Relaxed point defects in HgRb2Se2 (Ibam)

Each is one defect in a periodic cell, named by the atoms that it adds and removes. Nearby atoms may have rearranged, and its site needn't be the most stable one. Unless it was free, the lattice is the bulk crystal's, which may come from another functional.

One Se vacancy (Hg12Rb24Se23), relaxed in r2SCAN+rVV10:
59
Lattice="-10.8017 6.9244 3.4892 10.8017 6.9244 -3.4892 0 13.8487 -13.9567" pbc="T T T"
Rb 8.701 18.938 -14.213
Rb 4.973 15.849 -13.912
Rb 1.261 18.749 -13.885
Se 5.087 19.272 -13.94
Se 2.095 22.167 -13.924
Hg 0.579 14.523 -12.721
Hg -3.585 20.731 -12.182
Hg 3.648 20.788 -12.195
Se 1.546 12.506 -10.598
Se -1.265 15.465 -10.59
Rb -4.785 15.835 -10.452
Se 2.189 19.301 -10.46
Se -2.185 22.308 -10.466
Rb 1.306 22.843 -10.455
Se 5.838 15.399 -10.447
Rb -8.552 18.604 -10.379
Rb -1.229 18.84 -10.432
Se -5.092 19.309 -10.423
Rb 2.47 15.908 -10.177
Hg 0.062 13.89 -8.862
Hg 7.229 13.866 -8.701
Hg -3.568 20.768 -8.706
Se 2.178 8.449 -6.978
Rb 6.001 8.897 -6.954
Rb -1.278 8.952 -6.977
Rb -4.774 11.919 -6.993
Rb 2.329 11.916 -7.032
Se 5.783 12.345 -6.977
Se -1.333 12.414 -7.004
Se -5.702 15.362 -6.981
Rb -2.209 15.857 -7.034
Rb -5.891 18.81 -6.951
Rb 1.301 18.81 -6.979
Se -2.133 19.294 -6.962
Se 1.44 15.352 -6.938
Rb 4.931 15.842 -6.926
Hg 3.588 6.936 -5.226
Hg 0.006 13.833 -5.17
Hg -7.17 13.889 -5.236
Rb -1.264 4.963 -3.48
Se 2.165 5.41 -3.465
Se 4.954 8.447 -3.451
Rb 1.297 8.952 -3.451
Rb 4.868 11.87 -3.464
Se -5.764 12.371 -3.484
Se -2.151 8.41 -3.447
Rb 8.316 8.774 -3.414
Rb -2.305 11.864 -3.445
Se 1.487 12.457 -3.34
Se -1.263 15.397 -3.325
Hg -3.594 6.886 -1.714
Hg 3.603 6.888 -1.707
Hg -0.022 13.795 -1.5
Rb -8.473 8.907 -0.1
Se -1.582 12.224 -0.088
Se -2.187 5.349 0.033
Se -5.049 8.38 0.032
Rb -1.318 8.88 0.009
Rb -4.925 11.821 -0.012
